Relaxed surfaces of Bi3Ga5O12 (Ia-3d)

Miller indices refer to the conventional cell with roughly a = 12.5 Å. A slab's termination, or an adsorbate's site, needn't be the most stable one. Unless it was free, the lattice is the bulk crystal's, which may come from another functional.

A (411) slab (48 Bi, 80 Ga and 192 O atoms), relaxed in r2SCAN with the first 124 atoms held:
320
Lattice="17.7253 0 0 -8.8626 18.8005 0 0 0 27.1916" pbc="T T F"
O 9.043 9.472 11.349
O 5.285 6.82 11.357
O -7.277 16.995 11.36
O -2.665 14.254 11.488
Ga 2.216 1.567 11.574
Ga 11.078 1.567 11.574
Bi 2.216 10.967 11.574
Bi 11.078 10.967 11.574
O -2.665 7.68 11.661
O 10.448 4.939 11.789
O 9.043 12.462 11.8
O 5.285 15.113 11.792
Ga 1.108 7.311 11.944
Bi 9.97 7.311 11.944
Ga -5.539 16.712 11.944
Bi 3.323 16.712 11.944
O 6.017 9.546 12.05
O 0.731 12.981 11.983
O -5.466 14.858 11.972
O 5.163 3.921 12.104
O 8.009 15.961 12.091
O 7.828 0.665 12.233
O 1.766 18.691 12.231
O 13.475 4.44 12.287
Ga 4.431 8.356 12.313
Ga 13.294 8.356 12.313
O -4.612 12.271 12.339
Ga 0 17.756 12.313
Ga 8.863 17.756 12.313
O 1.035 16.046 12.393
O -1.766 16.821 12.395
O 0.854 0.75 12.535
O 3.7 12.79 12.522
O 8.131 3.731 12.643
O 2.846 7.165 12.576
Bi 5.539 0 12.682
Ga 14.402 0 12.682
O 14.329 1.854 12.654
Bi -1.108 9.4 12.682
Ga 7.755 9.4 12.682
O 3.577 1.598 12.834
O -0.181 4.25 12.826
O -1.585 11.773 12.837
O 11.528 9.031 12.965
O 11.528 2.458 13.138
Bi -2.216 5.745 13.052
Bi 6.647 5.745 13.052
Ga -2.216 15.145 13.052
Ga 6.647 15.145 13.052
O -0.181 7.239 13.277
O 3.577 9.891 13.269
O 7.277 18.517 13.266
Ga 7.755 2.089 13.421
Bi 16.617 2.089 13.421
O -3.396 9.635 13.449
Ga -3.323 11.489 13.421
Bi 5.539 11.489 13.421
O 2.846 4.324 13.527
O 8.131 7.758 13.46
O 0.854 10.739 13.568
O -5.163 17.5 13.581
O 7.097 13.469 13.708
O 9.897 14.243 13.711
Ga 4.431 3.133 13.79
Ga 13.294 3.133 13.79
O 13.475 7.049 13.816
Ga 0 12.534 13.79
Ga 8.863 12.534 13.79
O 4.251 18.019 13.764
O 7.828 10.824 13.87
O 10.629 11.599 13.872
O 5.163 7.568 14
O -0.854 14.328 14.012
O 6.017 1.943 14.053
O 3.396 15.432 14.131
O -8.131 17.309 14.12
Ga 1.108 4.178 14.159
Bi 9.97 4.178 14.159
Bi -5.539 13.578 14.159
Ga 3.323 13.578 14.159
O 10.448 6.551 14.314
O -3.577 15.176 14.312
O 0.181 17.828 14.304
O 15.06 3.809 14.442
Bi 2.216 0.522 14.529
Bi 11.078 0.522 14.529
Ga 2.216 9.922 14.529
Ga 11.078 9.922 14.529
O 6.197 16.036 14.616
O 5.285 4.669 14.746
O 1.585 13.294 14.743
O 9.043 2.017 14.754
O 0.731 2.536 14.937
O 12.259 4.413 14.927
Bi 3.323 6.267 14.898
Ga 12.186 6.267 14.898
Bi 1.108 15.667 14.898
Ga 9.97 15.667 14.898
O 8.009 5.516 15.045
O -2.846 17.902 15.004
O -3.7 12.277 15.058
O 1.766 8.246 15.185
O -1.035 9.021 15.188
O 4.612 12.796 15.241
O 13.113 1.826 15.293
O 1.035 5.602 15.347
O -1.766 6.376 15.35
Ga 0 7.311 15.267
Ga 8.863 7.311 15.267
Ga -4.431 16.712 15.267
Ga 4.431 16.712 15.267
O 3.7 2.345 15.477
O 9.717 9.106 15.489
O -6.017 15.521 15.53
Bi -3.323 8.356 15.636
Ga 5.539 8.356 15.636
O 5.466 10.21 15.608
O -0.731 12.087 15.597
Ga -1.108 17.756 15.636
Bi 7.755 17.756 15.636
O 16.14 1.328 15.791
O 12.44 9.954 15.789
O 8.682 12.606 15.781
O 2.665 17.387 15.919
O 2.743 4.771 7.428
O 11.414 6.383 7.617
O 2.038 13.154 7.666
Bi 3.958 16.08 7.943
O 1.439 16.173 7.935
O 3.603 10.173 8.029
O -4.479 10.475 8.143
Ga 4.234 5.418 8.266
O -5.321 17.608 8.284
O 5.382 17.55 8.287
O 9.742 0.572 8.42
O 5.913 6.013 8.401
Bi 0.938 6.358 8.378
O 1.319 8.589 8.367
Bi 1.996 2.963 8.533
Ga 9.922 6.172 8.528
Ga 2.484 11.598 8.497
O 0.354 1.199 8.585
Ga 1.392 14.489 8.642
Bi 10.976 2.835 8.743
Ga 11.799 11.355 8.725
Ga -5.399 15.852 8.733
O 14.149 6.747 8.824
Bi 12.432 7.847 8.822
O 0.29 4.139 8.907
O -2.566 18.135 8.94
O 9.494 4.511 9.007
Ga 3.047 8.679 8.958
O -7.09 15.416 9.012
Ga 1.289 17.691 8.984
O 3.171 6.817 9.059
O 10.394 10.329 9.109
Bi -7.615 18.03 9.123
O 5.015 14.721 9.227
O 14.901 1.25 9.293
O -0.791 7.578 9.25
O -4.022 14.895 9.292
O 7.003 8.562 9.443
O 7.726 11.075 9.351
O 4.223 3.91 9.477
O 9.633 7.676 9.464
Ga 0.013 9.316 9.486
Ga 8.731 9.433 9.496
O 0.944 11.042 9.486
O 3.098 17.493 9.506
Ga -4.324 18.641 9.524
Ga 4.666 18.776 9.538
Bi 7.865 0.875 9.68
Ga 16.678 1.115 9.746
O 12.386 4.148 9.691
Bi 5.579 10.381 9.738
Ga -3.438 10.457 9.699
O -0.088 14.532 9.777
Ga 6.552 6.821 9.899
O -3.27 12.276 9.921
O -5.988 12.72 9.95
O 7.97 14.22 9.851
O 7.284 3.209 10
Ga -2.245 6.825 10.022
O 3.574 12.069 9.961
Bi -2.209 16.218 10.007
O 2.715 0.504 10.114
O -1.634 10.137 10.07
Bi 6.674 15.96 10.064
O 12.378 1.434 10.199
O -0.043 17.639 10.344
O 2.615 14.697 10.367
O 5.318 1.256 10.51
O 9.849 2.468 10.549
Ga 5.555 3.087 10.466
Bi 14.392 3.122 10.507
Ga 7.721 12.51 10.491
O 8.285 18.261 10.495
Bi -1.221 12.483 10.566
O -1.794 5.121 10.724
O 1.016 5.928 10.712
O 3.682 9.184 10.665
Ga 4.347 13.588 10.748
O 1.802 3.199 10.832
Ga -0.036 4.201 10.807
Ga 8.696 4.181 10.792
O 13.087 9.635 10.836
Ga -4.387 13.574 10.79
O -4.159 17.283 10.884
O -1.056 2.507 10.998
O 7.892 5.954 10.96
Bi 9.95 14.654 11.009
O 12.235 7.024 11.071
O 5.961 12.363 11.091
O 5.186 17.922 11.139
Ga 12.157 5.164 11.198
Bi 3.384 5.22 11.314
O 0.743 8.974 11.25
Ga 1.018 14.61 11.302
Ga 15.47 4.733 16.011
Ga 6.609 4.752 16.042
O 2.666 10.849 16.042
Bi -2.191 13.909 15.979
Bi 6.562 13.966 15.97
O 7.255 7.992 16.249
Bi 7.933 10.362 16.22
O 8.693 15.652 16.242
Ga 14.413 1.043 16.277
O -0.774 16.083 16.325
O 12.542 7.109 16.431
Ga -1.078 10.417 16.424
O 5.464 18.012 16.398
O -5.322 18.193 16.357
O 11.671 12.768 16.512
O 0.869 0.235 16.598
O 10.002 3.779 16.617
Bi 5.429 0.966 16.692
O 4.214 7.657 16.667
Ga 0.125 2.133 16.804
Ga 8.934 2.07 16.767
O 7.202 3.155 16.783
Ga -4.517 11.407 16.795
Ga 4.46 11.454 16.83
O 7.916 0.324 16.885
O 10.689 1.137 16.851
O 4.645 15.459 16.883
Bi 12.207 3.3 17.028
O -0.985 3.811 17.009
O 3.409 5.01 17.015
Bi 1.27 12.369 16.986
O -3.836 15.874 17.013
Ga 3.373 3.147 17.118
O 9.464 6.834 17.112
Ga 9.965 12.587 17.12
O 0.163 7.365 17.246
O -2.763 10.363 17.182
Ga -6.819 17.858 17.333
O 14.222 4.657 17.422
O 1.575 14.946 17.364
O 0.388 10.359 17.498
O 6.343 12.339 17.509
Ga 2.241 18.248 17.534
O 1.63 2.947 17.593
Bi 2.007 8.813 17.552
O -3.693 13.032 17.621
O 6.086 5.498 17.664
O -2.898 7.292 17.699
O 3.357 12.771 17.661
Ga 9.973 5.215 17.835
Bi 1.215 5.34 17.853
O 9.467 10.989 17.876
Bi -5.288 14.524 17.942
Ga 3.288 14.554 17.938
O 14.104 1.82 17.979
Ga -0.035 15.665 18.047
O 4.71 2.419 18.135
Ga 4.381 6.388 18.083
Ga 13.159 6.449 18.077
Bi 11.286 8.984 18.054
O -1.013 13.973 18.092
Ga 8.863 15.657 18.128
O 7.996 17.423 18.23
O 11.761 5.097 18.282
O 4.053 10.245 18.263
O 0.814 17.459 18.321
O 12.583 10.684 18.437
O 9.296 13.794 18.351
O -7.134 16.459 18.363
O -3.024 18.309 18.508
O -0.623 1.777 18.589
Ga -1.286 7.334 18.563
Bi 7.844 7.326 18.579
O 7.025 9.616 18.563
Ga -2.993 16.464 18.617
O 8.604 2.111 18.675
O 2.614 6.791 18.709
O 7.118 14.899 18.757
Bi 5.435 16.309 18.786
Bi 7.051 3.582 18.921
Bi 15.749 3.779 18.899
Ga 5.298 9.194 18.876
Ga 7.498 13.058 18.875
O 3.481 18.267 18.9
O 8.608 5.054 19.041
Ga 16.557 0.169 19.051
Ga -2.485 13.427 19.109
Bi -0.829 18.648 19.121
Ga 13.701 0.531 19.157
O -0.945 5.606 19.206
O 12.534 7.741 19.215
O -1.264 16.433 19.23
O 5.332 7.477 19.323
Ga 8.53 10.411 19.437
O -1.231 8.847 19.498
Bi -3.038 10.001 19.506
O -3.621 14.928 19.492
O 3.987 15.073 19.521
O 9.397 8.817 19.57
O -2.293 11.906 19.993
O 15.118 0.128 20.158
O 7.863 11.899 20.19

A (310) slab (36 Bi, 60 Ga and 144 O atoms), relaxed in r2SCAN with the first 101 atoms held:
240
Lattice="12.5337 0 0 -6.2668 19.8175 0 0 0 27.7337" pbc="T T F"
O -1.853 9.42 11.575
O 7.548 0.573 11.66
Bi 3.133 3.468 11.653
Ga 9.4 3.468 11.653
O 3.523 12.675 11.721
Bi 0 18.331 11.653
Ga 6.267 18.331 11.653
O 5.622 3.008 11.801
O 2.489 17.937 11.932
O 0.645 3.747 12.048
O 8.12 10.644 11.983
Ga 3.133 0 12.149
Ga 9.4 0 12.149
Ga 0 9.909 12.149
Ga 6.267 9.909 12.149
O -0.389 11.87 12.123
O -2.744 13.898 12.128
O 2.744 5.919 12.169
O 0.389 7.947 12.175
O -0.645 16.071 12.25
O 4.414 9.174 12.314
O 10.045 1.881 12.365
O 6.912 16.809 12.496
Bi 0 1.486 12.644
Ga 6.267 1.486 12.644
O 9.011 7.143 12.577
Bi -3.133 16.349 12.644
Ga 3.133 16.349 12.644
O 4.986 19.244 12.637
O 1.853 10.397 12.722
O 4.986 0.165 12.884
O 5.878 14.3 12.933
O 2.489 1.635 13.104
Ga -1.567 12.881 13.14
Bi 1.567 12.881 13.14
Ga 4.7 12.881 13.14
Bi 7.834 12.881 13.14
O 8.755 4.311 13.175
O 5.878 11.462 13.346
O -1.281 5.78 13.396
Ga 0 4.459 13.635
Bi 6.267 4.459 13.635
O 4.986 6.518 13.642
Ga 3.133 9.413 13.635
Bi 9.4 9.413 13.635
O 1.853 15.365 13.557
O -3.523 18.62 13.702
O 6.912 8.954 13.783
O 3.778 4.064 13.914
O -0.645 9.692 14.029
O 4.414 16.589 13.965
O 9.011 0.026 14.11
Ga 3.133 5.945 14.13
Ga 9.4 5.945 14.13
Ga 0 15.854 14.13
Ga 6.267 15.854 14.13
O 0.389 17.816 14.104
O 6.912 2.198 14.231
O -2.744 11.865 14.151
O -0.389 13.892 14.156
O 2.489 7.826 14.347
O -4.414 15.119 14.296
O -0.645 2.937 14.478
Ga 3.133 2.477 14.626
Bi 9.4 2.477 14.626
O 1.281 5.372 14.619
Bi 0 7.432 14.626
Ga 6.267 7.432 14.626
O 3.523 13.088 14.558
O -1.853 16.343 14.704
O 0.389 0.428 14.914
O 7.548 6.111 14.865
O 10.045 7.58 15.086
Ga -4.7 18.827 15.121
Bi -1.567 18.827 15.121
Ga 1.567 18.827 15.121
Bi 4.7 18.827 15.121
O 3.778 10.256 15.157
O 6.656 17.408 15.328
O 1.281 11.725 15.377
O 4.414 1.493 15.539
Ga 0 10.404 15.617
Bi 6.267 10.404 15.617
O 7.548 12.464 15.623
Ga -3.133 15.359 15.617
Bi 3.133 15.359 15.617
O 9.789 4.748 15.684
O 5.622 14.899 15.765
O 1.853 2.717 15.947
O 8.755 10.01 15.896
O 0.645 15.637 16.011
O 6.656 0.02 16.138
Ga 0 1.982 16.112
Ga 6.267 1.982 16.112
O 5.878 3.943 16.086
O 3.523 5.971 16.092
Ga -3.133 11.89 16.112
Ga 3.133 11.89 16.112
O 2.744 17.81 16.132
O 5.622 8.144 16.213
O 10.681 1.247 16.277
O 10.236 6.372 7.277
O 7.692 7.741 7.523
O 2.711 6.163 7.726
Bi -0.149 6.341 7.706
O 3.568 1.418 7.802
O 1.254 8.451 7.784
Bi -3.129 11.338 7.785
O -0.9 10.86 8.027
O 5.656 19.776 8.046
Ga 6.623 6.425 8.11
O 1.656 18.492 8.095
O 7.267 11.726 8.194
O -1.594 17.144 8.25
Ga 9.421 7.71 8.309
Ga 2.959 7.934 8.34
O 9.763 2.129 8.354
O -0.701 4.288 8.35
O 3.886 9.575 8.427
Bi 9.642 4.341 8.528
O 6.969 4.774 8.493
Ga -0.035 17.938 8.519
O -4.192 18.417 8.621
O 5.157 7.309 8.705
Ga -0.02 9.392 8.666
Bi 6.064 9.382 8.681
Ga 3.064 4.818 8.785
Ga 6.599 18.471 8.764
Bi 1.848 1.294 8.927
O -1.181 7.946 8.949
O 9.093 9.581 8.962
O 5.987 2.397 9.122
Ga 4.722 1.114 9.16
Ga 11.001 1.077 9.172
Bi 7.832 1.236 9.324
O 2.393 12.343 9.285
O 1.877 3.542 9.38
O 5.007 13.689 9.547
Ga -2.926 17.345 9.468
O -0.481 19.48 9.529
Ga 6.364 12.392 9.617
Bi 2.967 17.641 9.572
Bi 0.14 12.343 9.667
O -1.271 14.327 9.749
O 9.003 6.721 9.849
O -2.772 12.066 9.775
O 0.78 16.804 9.892
O 4.393 4.687 9.987
O 5.663 17.604 10.034
Ga -0.03 3.96 10.136
Ga 6.285 4.004 10.12
O 0.476 5.888 10.07
O -3.702 15.769 10.148
O -0.376 2.046 10.233
O 2.748 7.887 10.229
O 3.556 19.739 10.195
O 0.664 10.153 10.26
Ga 3.189 13.772 10.276
Ga -3.053 13.982 10.288
O 8.117 3.185 10.384
Bi 3.099 10.513 10.42
O 5.645 10.856 10.437
O 3.391 1.228 10.537
O 10.604 4.471 10.665
Ga -3.132 10.401 10.651
O 7.55 13.414 10.669
Ga -0.041 15.311 10.676
Bi 6.11 15.241 10.774
O 6.704 8.433 10.888
O 1.314 14.086 10.871
O 3.766 15.492 11.086
Bi -1.598 6.888 11.224
Ga 1.528 6.919 11.192
Ga 7.792 6.945 11.21
O -2.47 18.147 11.162
O 6.631 5.535 11.342
Bi 4.661 7.039 11.312
O -4.992 19.619 11.398
O 0.757 8.885 16.334
O -2.707 13.79 16.454
O -3.516 19.116 16.456
Bi 3.217 8.42 16.625
O -1.286 11.337 16.592
Ga 6.321 13.396 16.617
O 8.154 2.282 16.709
Ga 9.371 8.382 16.684
O -0.307 6.436 16.932
Bi 1.606 4.787 16.983
O 5 12.149 16.961
Bi 0.106 13.281 17.037
O -0.307 3.644 17.088
Ga -1.535 4.994 17.137
Ga 4.785 4.983 17.142
O 2.574 13.602 17.071
O -3.702 16.279 17.192
Bi 8.014 5.183 17.314
O -1.242 17.788 17.304
Ga 9.264 1.08 17.438
O 8.053 7.395 17.46
Bi 6.462 16.389 17.522
O 5.008 18.418 17.547
O 2.758 10.65 17.589
Ga -0.073 16.327 17.58
Bi 3.388 1.689 17.725
O -1.726 8.75 17.747
O 0.61 1.171 17.766
O 5.554 1.587 17.913
O 3.553 3.844 17.948
Ga 0.084 8.034 17.916
Ga 6.235 7.892 17.983
O 6.654 9.797 17.983
O 7.147 14.259 18.004
Ga 2.891 17.778 18.024
Ga -3.161 18.047 17.961
O 5.925 6.017 18.142
O -3.542 11.937 18.054
O 3.715 16.023 18.114
Ga -6.115 19.377 18.178
O -0.949 14.887 18.297
O 9.804 5.166 18.455
O 1.848 7.395 18.509
Bi -3.278 14.081 18.522
O 1.174 17.269 18.54
O 2.664 19.578 18.548
Ga 3.32 14.314 18.596
Bi -0.239 19.38 18.633
O -4.964 18.062 18.69
O 4.51 8.308 18.763
O 0.643 12.319 18.882
Bi -1.678 10.507 19.027
Ga 1.562 10.777 19.043
Ga 7.822 10.732 19.107
O -2.353 19.301 19.067
O 0.253 9.419 19.191
Bi 4.817 11.363 19.25
Ga 2.917 8.403 19.586
O 9.097 9.719 19.85
O 4.012 13.282 19.794
O 6.713 11.889 19.926
O 2.673 9.998 20.348

A (332) slab (48 Bi, 80 Ga and 192 O atoms), relaxed in r2SCAN with the first 120 atoms held:
320
Lattice="17.7253 0 0 0 20.7847 0 0 0 27.1529" pbc="T T F"
O 5.163 6.477 11.531
O 12.563 16.869 11.531
O 6.017 3.699 11.565
O 15.959 8.274 11.634
O 11.709 14.092 11.565
O 1.766 18.667 11.634
O 3.577 0.401 11.813
O 11.528 4.712 11.843
O 14.148 10.793 11.813
O 6.197 15.104 11.843
O 14.329 0.093 11.867
Ga 7.755 4.251 11.906
Bi 16.617 4.251 11.906
O 3.396 10.485 11.867
Bi 1.108 14.644 11.906
Ga 9.97 14.644 11.906
Bi 2.216 2.362 12.24
Bi 11.078 2.362 12.24
Ga 0 7.558 12.24
Ga 8.863 7.558 12.24
Bi 6.647 12.754 12.24
Bi 15.51 12.754 12.24
Ga 0 17.95 12.24
Ga 8.863 17.95 12.24
O 11.528 0.012 12.638
Ga 7.755 0.472 12.574
Bi 16.617 0.472 12.574
O 14.329 4.631 12.613
O 6.197 10.404 12.638
Bi 1.108 10.865 12.574
Ga 9.97 10.865 12.574
O 3.396 15.024 12.613
O 3.577 4.323 12.668
O 14.148 14.715 12.668
O 1.766 6.842 12.847
O 15.959 17.234 12.847
O 6.017 1.025 12.915
O 12.563 8.639 12.95
O 11.709 11.417 12.915
O 5.163 19.032 12.95
Ga 5.539 7.086 13.242
Bi 14.402 7.086 13.242
O 9.594 9.157 13.194
Bi 3.323 17.478 13.242
Ga 12.186 17.478 13.242
O 8.131 19.549 13.194
O 16.69 6.299 13.399
O 4.251 8.405 13.448
O 1.035 16.691 13.399
O 13.475 18.797 13.448
O 9.043 1.47 13.461
O 0.854 3.939 13.481
O 7.277 7.7 13.451
O 8.682 11.863 13.461
O 16.871 14.332 13.481
O 10.448 18.093 13.451
Ga 4.431 0 13.576
Ga 13.294 0 13.576
Ga 2.216 5.196 13.576
Ga 11.078 5.196 13.576
Ga 4.431 10.392 13.576
Ga 13.294 10.392 13.576
Ga 6.647 15.589 13.576
Ga 15.51 15.589 13.576
O 13.113 1.988 13.705
O 16.14 2.692 13.702
O 9.717 6.453 13.672
O 0.181 8.922 13.692
O 4.612 12.38 13.705
O 1.585 13.085 13.702
O 8.009 16.845 13.672
O 17.545 19.314 13.692
O 7.828 4.094 13.754
O 9.897 14.486 13.754
Bi 5.539 3.307 13.91
Ga 14.402 3.307 13.91
Ga 3.323 13.699 13.91
Bi 12.186 13.699 13.91
O 0.731 1.236 13.959
O 16.994 11.628 13.959
O 3.7 1.753 14.203
O 14.879 9.368 14.238
O 14.025 12.145 14.203
O 2.846 19.76 14.238
O 10.629 3.551 14.306
O 7.097 13.943 14.306
O 5.466 5.761 14.54
O 12.44 6.07 14.485
O 2.665 10.38 14.515
O 12.259 16.154 14.54
O 5.285 16.462 14.485
O 15.06 20.773 14.515
Bi 7.755 9.92 14.579
Ga 16.617 9.92 14.579
Ga 1.108 20.312 14.579
Bi 9.97 20.312 14.579
Ga 0 2.834 14.913
Ga 8.863 2.834 14.913
Bi 2.216 8.03 14.913
Bi 11.078 8.03 14.913
Ga 0 13.227 14.913
Ga 8.863 13.227 14.913
Bi 6.647 18.423 14.913
Bi 15.51 18.423 14.913
Bi 7.755 6.141 15.247
Ga 16.617 6.141 15.247
Ga 1.108 16.533 15.247
Bi 9.97 16.533 15.247
O 2.665 5.681 15.31
O 12.44 9.991 15.34
O 5.466 10.3 15.285
O 15.06 16.073 15.31
O 5.285 20.384 15.34
O 12.259 20.692 15.285
O 7.097 2.118 15.519
O 10.629 12.51 15.519
O 14.025 3.916 15.622
O 14.879 6.693 15.588
O 3.7 14.308 15.622
O 2.846 17.086 15.588
O 14.177 13.939 7.303
O 11.902 0.22 7.401
Ga 10.28 20.325 7.544
Bi 14.555 15.925 7.651
O 12.698 18.232 7.705
O 13.615 7.762 7.824
O 9.777 18.662 7.861
O 16.546 15.501 8.049
O 8.87 0.483 8.157
O 10.715 7.109 8.383
O 13.453 11.286 8.425
O 16.456 12.023 8.374
Ga 14.771 12.688 8.433
Ga 13.335 19.848 8.4
Bi 12.094 2.215 8.508
O 9.98 3.11 8.507
O 8.017 5.312 8.457
Ga 13.593 9.465 8.523
O 17.105 0.549 8.577
O 9.377 15.57 8.568
O 0.116 18.302 8.588
Ga 6.752 4.078 8.692
Ga 12.458 6.647 8.66
Ga 10.734 14.437 8.749
O 10.338 12.685 8.831
O 13.832 0.834 8.922
O 7.023 2.366 8.936
O 14.996 19.138 8.982
O 12.454 4.886 9.09
O 12.291 15.261 9.1
Bi 11.255 17.567 9.078
O 5.314 5.011 9.224
Ga 16.787 19.63 9.161
O 2.683 19.657 9.245
Bi 9.881 8.879 9.32
O 15.217 9.29 9.325
Bi 1.913 17.684 9.345
Bi 7.885 19.603 9.409
Ga 8.847 1.904 9.465
Bi 9.875 5.001 9.544
Bi 15.596 7 9.613
Ga 17.599 1.766 9.745
Ga 17.576 12.31 9.713
Bi 6.454 6.971 9.84
O 12.11 9.398 9.795
Ga 16.62 15.626 9.826
Ga 8.94 12.167 9.928
Bi 7.718 15.737 10.035
O 14.762 16.103 10.011
O 10.805 1.136 10.078
O 0.573 3.494 10.05
Ga 1.258 5.153 10.086
O 5.269 8.934 10.126
O 7.256 11.477 10.092
O 12.387 19.376 10.06
O 5.723 19.908 10.131
O 2.874 5.776 10.219
O 14.111 13.272 10.238
O 2.547 14.988 10.174
O 15.111 5.014 10.262
O 1.609 12.064 10.339
Bi 12.404 11.843 10.422
O 3.633 2.862 10.483
Bi 5.339 1.37 10.55
Ga 14.35 1.408 10.562
O 13.344 6.95 10.576
O 17.017 13.898 10.559
O 8.004 0.609 10.734
O 13.055 2.741 10.71
O 17.647 6.244 10.693
O 7.983 8.6 10.747
Ga 3.364 12.001 10.747
O 4.701 13.158 10.739
O 16.057 2.136 10.82
Ga 4.333 4.612 10.837
Ga 13.285 4.663 10.848
O 9.93 10.842 10.752
O 9.636 19.106 10.812
Ga 2.244 20.285 10.846
Ga 6.612 9.906 10.866
O 8.653 13.724 10.947
Ga 13.261 15.173 10.883
O 0.104 16.533 10.882
Ga 11.065 20.27 10.944
O 0.908 0.832 11.029
O 9.011 3.281 10.977
O 10.399 7.704 11.029
Ga 15.581 9.938 10.953
Ga 4.213 15.115 10.964
O 4.378 17.05 10.966
O 7.306 17.798 10.968
O 16.919 11.166 11.117
Bi 14.481 18.429 11.098
O 16.716 19.313 11.117
Bi 3.166 8.139 11.233
Ga 12.156 8.204 11.243
Ga 5.535 18.449 11.202
O 8.036 5.996 11.311
O 1.101 8.874 11.287
O 9.342 16.266 11.315
O 16.898 4.397 15.842
O 0.48 14.911 15.838
O 9.963 1.519 15.865
Ga 3.293 2.188 15.91
Bi 12.028 2.254 15.919
O 7.853 11.864 16.035
Ga 14.397 12.728 15.951
O 8.057 20.012 16.035
O 1.537 2.688 16.124
O 9.77 9.561 16.124
Bi 5.618 12.748 16.055
Ga 6.719 0.454 16.2
O 0.148 7.111 16.176
Ga 2.203 10.908 16.209
O 16.169 13.379 16.184
O 13.241 14.127 16.187
Ga 13.075 16.062 16.189
O 17.516 17.453 16.205
Ga 15.475 0.486 16.287
Ga 4.422 5.73 16.305
Ga 13.196 5.78 16.315
O 7.195 8.257 16.332
Ga 11.107 10.892 16.307
O 0.773 12.072 16.341
O 8.966 14.644 16.27
Ga 4.398 16.004 16.27
O 16.845 1.793 16.406
O 4.192 7.651 16.443
O 16.866 9.784 16.419
O 13.563 18.019 16.414
Ga 12.227 19.176 16.406
O 1.068 20.335 16.401
O 8.784 4.148 16.46
O 4.482 3.442 16.577
Ga 5.487 8.984 16.591
Bi 14.201 9.022 16.603
O 8.154 17.279 16.594
O 12.495 7.53 16.67
Bi 3.541 19.334 16.731
O 10.472 19.113 16.814
O 11.736 4.617 16.934
O 6.248 5.379 16.89
O 5.248 17.905 16.915
O 14.131 1.458 17.027
O 14.586 11.269 17.022
O 11.409 16.189 16.978
Ga 10.121 5.24 17.067
O 9.436 6.898 17.103
O 1.942 9.256 17.075
O 3.524 11.801 17.092
O 5.9 15.075 17.142
Bi 16.58 15.44 17.118
O 16.118 19.7 17.061
Ga 0.078 19.01 17.225
Bi 15.317 3.421 17.313
Ga 7.758 15.551 17.326
O 3.248 0.994 17.358
Ga 8.737 8.626 17.408
Ga 8.714 18.867 17.44
Bi 6.733 3.392 17.54
Bi 1.013 5.392 17.608
Ga 17.709 8.488 17.688
Bi 16.747 11.574 17.744
O 6.354 1.102 17.828
Bi 1.018 1.514 17.833
Bi 10.776 13.493 17.808
O 14.177 5.382 17.929
O 11.546 11.52 17.908
Ga 7.924 11.547 17.991
O 3.592 5.506 18.063
Bi 2.393 13.61 18.075
O 3.429 15.916 18.053
O 15.886 8.026 18.217
O 4.969 9.558 18.231
O 6.133 12.04 18.171
O 1.476 18.492 18.321
Ga 1.871 16.74 18.404
Ga 3.595 3.745 18.493
Ga 15.615 6.315 18.461
Ga 4.731 0.927 18.63
O 1.118 7.282 18.646
Bi 3.232 8.177 18.645
O 8.243 9.843 18.576
O 8.979 12.875 18.565
O 0.514 15.607 18.585
O 16.88 5.081 18.696
Ga 5.908 18.489 18.72
O 4.59 19.891 18.728
O 1.852 3.283 18.77
Ga 4.472 11.329 18.753
O 7.594 19.154 18.779
O 0.008 9.909 18.996
O 7.683 15.676 19.104
O 4.752 2.631 19.329
O 0.914 12.515 19.292
O 3.835 12.945 19.448
Bi 5.692 15.252 19.502
Ga 1.417 10.853 19.609
O 3.04 10.172 19.752
O 5.315 17.238 19.85
